Relaxed structures from a DFT study of interstitial H near the interface of GeO2 on Ge(001)

They can include metastable forms and reference structures, such as a clean host or a free molecule. Learned potentials proposed many of the starting structures, and made any amorphous part.

A periodic cell (Ge124H7O63, charge -1), relaxed in r2SCAN:
194
Lattice="11.3532 0 0 0 11.3532 0 0.4811 -0.3806 28.5721" pbc="T T T"
O 5.015 4.813 0.106
H 4.345 9.281 0.057
O 5.786 0.569 0.576
O 3.165 2.816 0.818
O 8.579 8.22 0.786
H 11.143 5.42 1.016
Ge 7.212 1.363 1.31
Ge 2.033 7.432 1.286
Ge 9.761 9.465 1.316
Ge 1.973 1.642 1.447
Ge 4.284 4.017 1.515
Ge 10.184 4.351 1.536
Ge 3.864 9.164 1.486
Ge 7.454 7.106 1.666
Ge 8.601 11.184 2.647
Ge 2.946 5.625 2.744
Ge 0.196 8.388 2.66
Ge 3.056 11.17 2.713
Ge 0.182 2.741 2.761
Ge 5.919 2.779 2.834
Ge 5.735 8.35 2.859
Ge 8.744 5.587 3.033
Ge 10.067 1.254 4.089
Ge 4.494 1.248 4.167
Ge 1.557 4.191 4.195
Ge 1.524 9.869 4.155
Ge 7.188 9.857 4.172
Ge 7.262 4.157 4.324
Ge 4.398 6.896 4.276
Ge 10.22 7.038 4.274
Ge 3.024 2.718 5.538
Ge 8.712 2.678 5.611
Ge 2.966 8.409 5.585
Ge 8.68 8.458 5.57
Ge 0.106 11.245 5.59
Ge 5.814 5.537 5.716
Ge 0.207 5.572 5.692
Ge 5.858 11.246 5.67
Ge 1.565 1.321 6.961
Ge 10.107 4.129 7.04
Ge 7.276 7.024 7.005
Ge 4.402 9.809 7.024
Ge 7.286 1.304 7.074
Ge 4.403 4.089 7.075
Ge 1.611 6.995 7.084
Ge 10.067 9.84 7.056
Ge 2.968 -0.1 8.387
Ge 0.188 2.717 8.447
Ge 8.669 5.582 8.404
Ge 5.848 8.406 8.448
Ge 8.68 -0.107 8.514
Ge 5.849 2.703 8.485
Ge 3.015 5.553 8.494
Ge 0.147 8.401 8.459
Ge 4.381 1.27 9.844
Ge 7.28 4.181 9.841
Ge 1.592 9.829 9.837
Ge 10.155 1.294 9.902
Ge 1.581 4.127 9.905
Ge 4.455 6.982 9.894
Ge 10.075 6.968 9.867
Ge 7.258 9.798 9.913
Ge 8.76 2.803 11.23
Ge 3.027 2.703 11.31
Ge 5.858 5.542 11.301
Ge 11.5 5.56 11.283
Ge 3.014 8.425 11.261
Ge 8.694 8.386 11.321
Ge 0.201 11.19 11.301
Ge 5.751 11.172 11.269
H 5.911 2.673 11.454
Ge 6.914 1.67 12.332
Ge 1.595 6.992 12.64
Ge 1.623 1.252 12.723
Ge 4.444 4.132 12.745
Ge 7.234 6.972 12.729
Ge 10.118 9.817 12.746
Ge 10.127 4.153 12.755
Ge 4.381 9.802 12.783
Ge 8.532 0.064 13.689
Ge 11.568 2.667 14.108
Ge 2.971 5.601 14.064
Ge 0.241 8.36 14.124
Ge 5.828 2.74 14.241
Ge 8.675 5.592 14.157
Ge 5.8 8.369 14.176
Ge 2.997 -0.121 14.276
Ge 7.356 9.92 15.242
Ge 10 1.204 15.302
Ge 1.63 4.133 15.482
Ge 7.272 4.179 15.61
Ge 4.26 7.015 15.618
Ge 10.168 6.96 15.564
Ge 4.503 1.25 15.701
Ge 1.547 9.772 15.718
Ge 9.154 8.96 16.545
Ge 10.874 10.775 16.692
Ge 8.97 2.855 16.772
Ge 3.316 3.044 16.93
Ge 11.348 5.259 16.888
Ge 5.628 5.462 16.897
Ge 6.055 11.11 16.885
O 10.146 4.037 17.335
Ge 2.951 8.409 17.279
O 4.495 4.241 17.546
H 6.912 0.607 17.821
H 0.583 5.638 18.229
O 6.358 6.436 18.208
O 8.389 8.826 18.163
O 10.827 0.173 18.325
O 8.478 2.136 18.332
O 2.477 2.515 18.409
Ge 4.72 9.718 18.374
O 2.1 7.447 18.595
O 3.975 11.092 19.23
O 10.677 7.517 19.346
O 6.76 3.9 19.565
Ge 9.19 8.422 19.655
O 5.497 8.751 19.664
O 1.113 9.757 19.719
Ge 8.266 3.009 19.815
Ge 6.357 7.233 19.764
Ge 0.96 8.018 19.804
Ge 11.075 10.813 19.886
Ge 2.617 2.978 20.081
O 9.651 3.999 20.183
O 3.867 4.172 20.314
O 7.964 7.489 20.459
O 9.705 9.88 20.492
O 1.158 3.794 20.558
Ge 5.532 4.411 20.724
Ge 3.984 0.228 20.89
O 11.484 0.76 20.947
O 5.671 6.136 20.968
O 2.879 1.56 21.066
O 8.058 1.904 21.156
O 5.611 0.688 21.342
Ge 10.958 3.897 21.333
O 1.247 7.577 21.476
O 3.508 10.229 21.88
Ge 6.589 1.909 22.106
O 10.86 5.428 22.127
O 5.902 3.521 22.19
Ge 11.229 1.093 22.641
O 10.674 2.744 22.61
O 5.697 8.419 22.582
Ge 0.422 6.736 22.781
O 10.062 -0.033 23.232
Ge 4.425 9.503 23.166
O 3.404 2.83 23.601
O 10.455 7.576 23.623
O 1.28 0.973 23.682
O 7.001 1.517 23.741
O 7.712 6.425 23.71
Ge 6.121 7.179 23.773
O 1.704 6.258 23.882
H 3.914 3.549 23.994
O 4.674 6.146 23.958
O 3.227 8.631 24.094
O 5.026 10.825 24.145
Ge 3.186 6.944 24.542
Ge 6.566 0.093 24.643
Ge 2.098 2.229 24.584
Ge 9.248 6.733 24.608
O 7.927 10.344 24.619
Ge 9.527 -0.285 24.885
O 0.995 3.548 24.878
O 10.047 5.254 25.108
O 6.032 8.232 25.186
O 10.479 9.782 25.561
H 9.505 0.976 25.723
O 2.799 1.514 26.017
Ge 11.244 4.313 25.977
O 8.742 7.633 26.038
O 6.424 0.672 26.289
O 3.09 6.715 26.275
Ge 7.097 8.009 26.539
O 1.702 10.184 26.473
O 10.386 3.008 26.787
O 0.456 7.724 26.896
Ge 11.527 9.443 26.888
Ge 2.656 0.148 27.079
O 0.869 5.105 27.204
O 6.396 6.602 27.291
Ge 1.742 6.632 27.425
O 6.918 9.456 27.507
O 4.2 10.763 27.452
O 8.128 4.355 27.649
Ge 5.939 10.933 27.554
Ge 9.362 3.225 28.212
Ge 6.955 5.404 28.449
O 10.811 9.911 28.418
O 1.782 0.644 28.509
O 8.602 1.652 28.508

A periodic cell (Ge124H7O63, charge -1), relaxed in r2SCAN:
194
Lattice="11.3532 0 0 0 11.3532 0 0.4811 -0.3806 28.5721" pbc="T T T"
O 4.997 4.833 0.104
H 4.345 9.274 0.058
O 5.778 0.571 0.582
O 3.162 2.826 0.807
O 8.571 8.228 0.775
H 11.121 5.424 1.013
Ge 7.203 1.371 1.314
Ge 2.03 7.439 1.293
Ge 9.756 9.469 1.311
Ge 1.97 1.653 1.438
Ge 4.274 4.029 1.514
Ge 10.166 4.353 1.538
Ge 3.863 9.171 1.489
Ge 7.449 7.111 1.657
Ge 8.597 11.188 2.643
Ge 0.188 8.395 2.661
Ge 3.05 11.183 2.705
Ge 0.184 2.752 2.752
Ge 5.909 2.791 2.833
Ge 2.936 5.632 2.754
Ge 5.727 8.34 2.858
Ge 8.728 5.594 3.031
Ge 10.078 1.259 4.073
Ge 1.521 9.882 4.148
Ge 4.459 1.278 4.163
Ge 1.548 4.195 4.199
Ge 7.18 9.85 4.159
Ge 7.231 4.187 4.327
Ge 4.396 6.892 4.291
Ge 10.206 7.045 4.27
Ge 8.717 2.702 5.561
Ge 3.056 2.787 5.571
Ge 2.959 8.422 5.58
Ge 8.674 8.461 5.575
Ge 0.107 11.25 5.593
Ge 5.837 11.252 5.624
Ge 0.197 5.586 5.688
Ge 5.747 5.49 5.767
Ge 1.572 1.35 6.941
Ge 7.339 1.26 6.97
Ge 10.099 4.133 7.031
Ge 7.247 7.016 6.986
Ge 4.403 9.825 7.017
Ge 1.62 6.994 7.079
Ge 10.082 9.827 7.062
Ge 4.516 3.945 7.232
Ge 2.955 -0.089 8.379
Ge 0.186 2.729 8.44
Ge 3.044 5.529 8.432
Ge 8.67 5.604 8.396
Ge 0.162 8.396 8.443
Ge 5.841 8.414 8.442
Ge 8.682 -0.106 8.488
Ge 6.184 2.385 8.784
H 7.164 1.418 9.71
Ge 1.582 9.838 9.831
Ge 4.328 1.263 9.886
Ge 10.113 1.335 9.883
Ge 1.575 4.169 9.877
Ge 7.303 4.247 9.884
Ge 4.419 6.991 9.864
Ge 10.075 6.986 9.86
Ge 7.226 9.842 9.894
Ge 0.191 -0.115 11.268
Ge 5.748 -0.131 11.309
Ge 2.986 2.736 11.301
Ge 8.719 2.817 11.274
Ge 5.831 5.584 11.294
Ge 11.487 5.569 11.283
Ge 3.015 8.444 11.26
Ge 8.653 8.399 11.289
Ge 7.195 1.402 12.565
Ge 1.582 7.013 12.633
Ge 1.619 1.259 12.724
Ge 4.423 4.153 12.728
Ge 7.233 6.979 12.733
Ge 10.123 9.816 12.673
Ge 10.123 4.16 12.77
Ge 4.383 9.815 12.794
Ge 8.62 -0.027 13.88
Ge 5.851 2.724 14.146
Ge 11.581 2.687 14.107
Ge 2.965 5.604 14.078
Ge 11.576 8.39 14.124
Ge 8.682 5.606 14.163
Ge 5.781 8.359 14.172
Ge 2.989 -0.122 14.278
Ge 7.317 9.865 15.315
Ge 10.061 1.244 15.371
Ge 1.638 4.124 15.504
Ge 7.259 4.172 15.567
Ge 4.269 7.005 15.631
Ge 10.176 6.969 15.569
Ge 4.516 1.267 15.654
Ge 1.549 9.776 15.731
Ge 9.164 8.947 16.579
Ge 10.884 10.766 16.729
Ge 8.948 2.882 16.779
Ge 6.029 -0.22 16.899
Ge 3.342 3.038 16.927
Ge 11.354 5.267 16.893
Ge 5.639 5.451 16.895
O 10.11 4.082 17.327
Ge 2.948 8.395 17.282
O 4.508 4.238 17.558
H 6.904 0.623 17.825
H 0.579 5.638 18.24
O 6.393 6.432 18.187
O 8.401 8.828 18.195
O 8.469 2.153 18.334
O 10.798 0.163 18.357
O 2.523 2.466 18.398
Ge 4.706 9.719 18.378
O 2.103 7.436 18.601
O 3.955 11.079 19.243
O 10.682 7.5 19.36
O 6.739 3.897 19.561
O 5.508 8.744 19.644
Ge 9.197 8.402 19.686
O 1.108 9.749 19.702
Ge 8.249 3.016 19.823
Ge 6.36 7.221 19.75
Ge 0.966 8.009 19.813
Ge 11.071 10.797 19.914
Ge 2.609 2.956 20.068
O 9.627 4.014 20.191
O 3.841 4.165 20.317
O 1.122 3.758 20.475
O 7.959 7.466 20.468
O 9.714 9.852 20.532
Ge 5.508 4.406 20.719
Ge 3.972 0.221 20.903
O 5.642 6.134 20.939
O 11.489 0.743 20.966
O 2.864 1.552 21.072
O 8.044 1.906 21.158
O 5.601 0.696 21.331
Ge 10.957 3.898 21.314
O 1.26 7.592 21.487
O 3.505 10.217 21.886
Ge 6.574 1.911 22.11
O 10.893 5.434 22.094
O 5.888 3.525 22.186
O 10.686 2.754 22.599
O 5.696 8.413 22.582
Ge 11.23 1.1 22.655
Ge 0.436 6.735 22.787
O 10.047 -0.006 23.247
Ge 4.426 9.495 23.175
O 3.396 2.841 23.596
O 10.459 7.571 23.616
O 1.283 0.977 23.689
O 6.986 1.523 23.744
O 7.718 6.43 23.708
Ge 6.127 7.182 23.782
O 1.717 6.248 23.88
H 3.917 3.552 23.991
O 4.684 6.145 23.965
O 3.231 8.625 24.105
O 5.024 10.83 24.136
Ge 6.559 0.097 24.65
Ge 2.101 2.234 24.592
Ge 9.252 6.736 24.612
Ge 3.194 6.936 24.554
O 7.923 10.353 24.622
Ge 9.521 -0.278 24.901
O 0.992 3.545 24.887
O 10.055 5.255 25.097
O 6.04 8.244 25.185
O 10.479 9.783 25.552
H 9.498 0.974 25.751
O 2.818 1.515 26.013
Ge 11.24 4.314 25.986
O 8.747 7.638 26.037
O 6.414 0.676 26.293
O 3.094 6.701 26.283
Ge 7.103 8.016 26.543
O 1.697 10.197 26.459
O 10.373 3.012 26.786
O 0.466 7.727 26.87
Ge 11.53 9.443 26.88
Ge 2.658 0.15 27.078
O 0.863 5.109 27.209
O 6.397 6.606 27.279
Ge 1.741 6.635 27.433
O 4.197 10.754 27.445
O 6.925 9.465 27.506
O 8.109 4.351 27.639
Ge 5.934 10.935 27.561
Ge 9.347 3.227 28.212
Ge 6.947 5.409 28.445
O 10.815 9.908 28.41
O 1.778 0.654 28.498
O 8.588 1.652 28.503

A periodic cell (Ge124H7O63, net moment 1 μB), relaxed in r2SCAN:
194
Lattice="11.3532 0 0 0 11.3532 0 0.4811 -0.3806 28.5721" pbc="T T T"
O 5.007 4.828 0.105
H 4.372 9.249 0.054
O 5.789 0.557 0.581
O 3.172 2.816 0.81
O 8.584 8.223 0.772
H 11.147 5.412 1.009
Ge 7.212 1.361 1.301
Ge 2.035 7.423 1.278
Ge 9.768 9.464 1.3
Ge 1.977 1.639 1.423
Ge 4.286 4.018 1.507
Ge 10.186 4.341 1.519
Ge 3.877 9.147 1.48
Ge 7.464 7.099 1.641
Ge 8.607 11.181 2.636
Ge 0.195 2.737 2.746
Ge 2.943 5.622 2.748
Ge 0.201 8.385 2.652
Ge 3.059 11.163 2.683
Ge 5.92 2.78 2.826
Ge 5.745 8.326 2.853
Ge 8.75 5.583 3.012
Ge 10.086 1.247 4.065
Ge 4.472 1.254 4.139
Ge 7.193 9.842 4.15
Ge 1.533 9.871 4.135
Ge 1.553 4.189 4.193
Ge 7.255 4.176 4.305
Ge 4.4 6.885 4.282
Ge 10.219 7.034 4.256
Ge 3.045 2.736 5.554
Ge 8.728 2.696 5.558
Ge 2.97 8.412 5.582
Ge 8.684 8.448 5.564
Ge 0.118 11.24 5.581
Ge 5.84 11.238 5.619
Ge 5.795 5.501 5.748
Ge 0.205 5.574 5.689
Ge 1.563 1.334 6.95
Ge 7.342 1.253 6.953
Ge 10.102 4.13 7.031
Ge 7.262 7.024 6.995
Ge 4.405 9.82 7.016
Ge 10.101 9.809 7.039
Ge 1.633 6.976 7.072
Ge 4.47 4 7.155
Ge 2.953 -0.098 8.381
Ge 0.18 2.726 8.444
Ge 8.678 5.605 8.399
Ge 5.842 8.417 8.446
Ge 3.043 5.526 8.486
Ge 0.172 8.385 8.457
Ge 8.699 11.231 8.463
Ge 6.165 2.408 8.78
H 7.12 1.454 9.685
Ge 1.575 9.844 9.838
Ge 4.302 1.277 9.884
Ge 10.094 1.337 9.876
Ge 1.557 4.161 9.896
Ge 7.295 4.269 9.887
Ge 4.426 7.006 9.883
Ge 10.067 6.994 9.867
Ge 7.221 9.861 9.886
Ge 5.734 -0.114 11.311
Ge 11.528 -0.107 11.275
Ge 2.972 2.738 11.322
Ge 8.707 2.83 11.282
Ge 5.83 5.595 11.315
Ge 11.477 5.58 11.297
Ge 8.644 8.415 11.295
Ge 3.004 8.455 11.275
Ge 7.184 1.412 12.571
Ge 1.578 7.018 12.644
Ge 1.606 1.259 12.736
Ge 4.418 4.158 12.739
Ge 7.233 6.992 12.744
Ge 10.119 9.819 12.681
Ge 10.118 4.164 12.779
Ge 4.38 9.823 12.8
Ge 8.613 -0.024 13.885
Ge 11.574 2.692 14.121
Ge 2.96 5.609 14.091
Ge 11.572 8.395 14.136
Ge 5.844 2.73 14.161
Ge 8.679 5.614 14.174
Ge 5.777 8.367 14.184
Ge 2.982 -0.116 14.287
Ge 7.307 9.878 15.323
Ge 10.048 1.253 15.377
Ge 1.631 4.133 15.515
Ge 7.25 4.184 15.575
Ge 4.26 7.016 15.64
Ge 10.169 6.978 15.581
Ge 4.506 1.274 15.664
Ge 1.543 9.785 15.738
Ge 9.155 8.96 16.588
Ge 10.876 10.779 16.737
Ge 8.934 2.888 16.787
Ge 6.019 -0.212 16.91
Ge 3.332 3.045 16.94
Ge 11.346 5.275 16.909
Ge 5.633 5.462 16.906
O 10.099 4.09 17.32
Ge 2.941 8.407 17.291
O 4.503 4.244 17.557
H 6.897 0.637 17.826
O 6.382 6.446 18.193
O 8.392 8.842 18.199
O 8.455 2.158 18.335
H 0.567 5.634 18.259
O 10.793 0.174 18.36
O 2.51 2.479 18.406
Ge 4.699 9.728 18.393
O 2.087 7.439 18.59
O 3.952 11.092 19.248
O 10.672 7.511 19.349
O 6.746 3.913 19.568
Ge 9.19 8.412 19.69
O 5.499 8.75 19.653
O 1.103 9.753 19.692
Ge 8.249 3.021 19.831
Ge 6.353 7.228 19.762
Ge 0.955 8.014 19.811
Ge 11.07 10.805 19.918
Ge 2.609 2.965 20.08
O 9.642 4.004 20.18
O 3.851 4.165 20.312
O 1.132 3.778 20.495
O 7.955 7.475 20.47
O 9.712 9.861 20.534
Ge 5.513 4.411 20.729
Ge 3.97 0.229 20.911
O 11.492 0.75 20.968
O 5.64 6.139 20.95
O 2.858 1.556 21.078
O 8.045 1.91 21.162
O 5.6 0.703 21.333
Ge 10.958 3.9 21.321
O 1.252 7.593 21.481
O 3.503 10.221 21.887
Ge 6.576 1.914 22.117
O 10.877 5.439 22.096
O 5.893 3.529 22.195
O 10.687 2.756 22.607
O 5.694 8.415 22.577
Ge 11.231 1.101 22.659
Ge 0.429 6.737 22.783
O 10.049 -0.009 23.246
Ge 4.424 9.495 23.173
O 3.41 2.833 23.59
O 10.457 7.574 23.617
O 1.284 0.973 23.692
O 6.988 1.521 23.749
O 7.715 6.426 23.703
Ge 6.124 7.178 23.772
O 1.71 6.25 23.877
H 3.935 3.538 23.988
O 4.681 6.141 23.957
O 3.229 8.623 24.102
O 5.022 10.826 24.141
Ge 3.192 6.933 24.543
Ge 6.559 0.092 24.648
Ge 2.113 2.23 24.585
Ge 9.25 6.731 24.604
O 7.922 10.347 24.626
Ge 9.521 -0.282 24.898
O 1.011 3.548 24.882
O 10.055 5.25 25.093
O 6.035 8.237 25.179
O 10.478 9.778 25.554
H 9.498 0.969 25.75
O 2.831 1.509 26.007
Ge 11.246 4.309 25.969
O 8.746 7.627 26.035
O 6.41 0.67 26.294
O 3.093 6.697 26.275
Ge 7.102 8.011 26.531
O 1.706 10.186 26.456
O 10.385 3.002 26.773
O 0.463 7.724 26.891
Ge 11.535 9.443 26.875
Ge 2.663 0.145 27.067
O 0.858 5.102 27.207
O 6.397 6.6 27.276
Ge 1.74 6.624 27.416
O 6.92 9.452 27.507
O 4.195 10.752 27.475
O 8.119 4.338 27.636
Ge 5.936 10.925 27.557
Ge 9.36 3.215 28.195
Ge 6.956 5.402 28.429
O 10.827 9.912 28.411
O 1.777 0.656 28.487
O 8.605 1.642 28.499

A periodic cell (Ge124H7O63, net moment 1 μB), relaxed in r2SCAN:
194
Lattice="11.3532 0 0 0 11.3532 0 0.4811 -0.3806 28.5721" pbc="T T T"
H 4.322 9.258 0.038
O 4.981 4.815 0.098
O 5.766 0.554 0.582
O 3.147 2.8 0.809
O 8.567 8.197 0.765
H 11.118 5.399 0.995
Ge 7.199 1.346 1.3
Ge 2.012 7.417 1.276
Ge 9.746 9.444 1.297
Ge 1.951 1.628 1.428
Ge 4.26 4.007 1.501
Ge 10.147 4.338 1.505
Ge 3.843 9.142 1.468
Ge 7.444 7.072 1.631
Ge 8.586 11.159 2.629
Ge 0.139 2.722 2.716
Ge 2.918 5.609 2.733
Ge 0.178 8.377 2.65
Ge 3.037 11.155 2.689
Ge 5.904 2.772 2.817
Ge 5.717 8.305 2.816
Ge 8.733 5.578 3.021
Ge 4.475 1.233 4.138
Ge 10.049 1.237 4.071
Ge 7.169 9.801 4.128
Ge 1.51 9.86 4.141
Ge 1.494 4.176 4.152
Ge 7.248 4.15 4.306
Ge 4.383 6.878 4.261
Ge 10.208 7.029 4.268
Ge 2.969 2.705 5.471
Ge 8.698 2.676 5.591
Ge 2.954 8.398 5.568
Ge 8.667 8.442 5.563
Ge 0.098 11.241 5.579
Ge 5.838 11.195 5.606
Ge 5.808 5.524 5.706
Ge 0.192 5.564 5.683
Ge 7.285 1.225 6.989
Ge 1.558 1.319 6.957
Ge 4.316 4.089 6.99
Ge 10.095 4.12 7.036
Ge 7.259 7.018 7.015
Ge 4.388 9.8 7.01
Ge 10.061 9.837 7.047
Ge 1.607 6.99 7.076
Ge 5.593 2.446 8.202
Ge 0.189 2.729 8.441
Ge 8.733 5.641 8.405
Ge 0.157 8.413 8.446
Ge 5.842 8.419 8.445
Ge 2.942 11.222 8.388
Ge 8.675 -0.105 8.508
Ge 3.012 5.55 8.493
H 6.534 3.434 9.19
Ge 4.328 1.226 9.866
Ge 10.136 1.328 9.889
Ge 1.578 4.138 9.907
Ge 4.462 6.988 9.886
Ge 10.11 7.008 9.886
Ge 1.579 9.823 9.851
Ge 7.243 9.825 9.908
Ge 7.523 4.434 10.111
Ge 0.206 -0.115 11.292
Ge 5.791 -0.111 11.296
Ge 3.031 2.73 11.313
Ge 8.792 2.799 11.339
Ge 11.513 5.576 11.306
Ge 3.032 8.441 11.273
Ge 8.678 8.408 11.321
Ge 5.864 5.635 11.388
Ge 7.21 1.417 12.59
Ge 1.644 1.272 12.739
Ge 1.607 7.018 12.664
Ge 10.141 9.827 12.706
Ge 4.442 4.162 12.759
Ge 10.165 4.179 12.819
Ge 7.259 7.034 12.804
Ge 4.399 9.844 12.793
Ge 8.643 -0.008 13.905
Ge 0.276 2.703 14.142
Ge 2.99 5.619 14.114
Ge 0.246 8.4 14.149
Ge 5.868 2.738 14.173
Ge 8.704 5.624 14.196
Ge 5.799 8.421 14.214
Ge 3.008 -0.104 14.292
Ge 10.092 1.262 15.39
Ge 7.337 9.915 15.362
Ge 1.668 4.145 15.546
Ge 7.281 4.183 15.591
Ge 10.202 6.984 15.601
Ge 4.534 1.281 15.68
Ge 4.293 7.035 15.656
Ge 1.576 9.788 15.749
Ge 9.184 8.967 16.603
Ge 10.909 10.78 16.746
Ge 8.97 2.891 16.8
Ge 6.042 -0.188 16.948
Ge 11.375 5.282 16.932
Ge 5.668 5.475 16.916
Ge 3.371 3.06 16.956
O 10.122 4.102 17.34
Ge 2.966 8.41 17.305
O 4.537 4.262 17.576
H 6.891 0.67 17.882
O 6.423 6.45 18.205
O 8.417 8.846 18.211
O 8.482 2.16 18.345
H 0.593 5.64 18.283
O 10.822 0.181 18.367
O 2.553 2.477 18.417
Ge 4.718 9.733 18.408
O 2.11 7.445 18.606
O 3.96 11.092 19.262
O 10.695 7.516 19.362
O 6.75 3.903 19.572
Ge 9.213 8.417 19.704
O 5.52 8.752 19.664
O 1.125 9.759 19.702
Ge 8.258 3.021 19.84
Ge 6.378 7.232 19.774
Ge 0.977 8.021 19.826
Ge 11.091 10.811 19.925
Ge 2.623 2.969 20.09
O 9.641 4.012 20.194
O 3.855 4.18 20.331
O 1.132 3.77 20.481
O 7.976 7.484 20.487
O 9.734 9.869 20.543
Ge 5.523 4.413 20.735
Ge 3.976 0.231 20.925
O 11.506 0.757 20.975
O 5.662 6.14 20.957
O 2.871 1.564 21.092
O 8.052 1.907 21.168
O 5.607 0.699 21.347
Ge 10.967 3.902 21.324
O 1.264 7.605 21.5
O 3.502 10.223 21.898
Ge 6.584 1.914 22.124
O 10.895 5.444 22.093
O 5.902 3.53 22.2
O 10.696 2.761 22.611
O 5.69 8.414 22.584
Ge 11.237 1.105 22.666
Ge 0.435 6.742 22.793
O 10.052 -0.005 23.247
Ge 4.422 9.495 23.184
O 3.414 2.835 23.609
O 10.455 7.571 23.623
O 1.289 0.974 23.7
O 7.714 6.426 23.705
O 6.991 1.524 23.758
Ge 6.123 7.178 23.776
O 1.711 6.25 23.89
H 3.933 3.545 24.008
O 4.681 6.14 23.965
O 3.229 8.623 24.115
O 5.021 10.829 24.147
Ge 2.112 2.231 24.596
Ge 9.247 6.729 24.609
Ge 3.193 6.933 24.555
O 7.921 10.347 24.621
Ge 6.559 0.093 24.652
Ge 9.519 -0.283 24.897
O 1.004 3.545 24.886
O 10.049 5.246 25.093
O 6.035 8.237 25.184
O 10.467 9.771 25.552
H 9.497 0.966 25.751
O 2.817 1.511 26.024
Ge 11.237 4.303 25.973
O 8.74 7.618 26.045
O 6.414 0.665 26.3
O 3.092 6.691 26.286
Ge 7.095 8.004 26.54
O 1.693 10.181 26.45
O 10.372 2.996 26.772
O 0.456 7.715 26.877
Ge 11.524 9.432 26.872
Ge 2.652 0.134 27.068
O 0.85 5.094 27.21
O 6.38 6.596 27.279
Ge 1.73 6.617 27.418
O 6.912 9.445 27.516
O 4.188 10.741 27.455
O 8.079 4.311 27.605
Ge 5.927 10.918 27.556
Ge 9.328 3.206 28.182
Ge 6.935 5.38 28.416
O 10.813 9.891 28.409
O 1.766 0.624 28.494
O 8.591 1.626 28.497
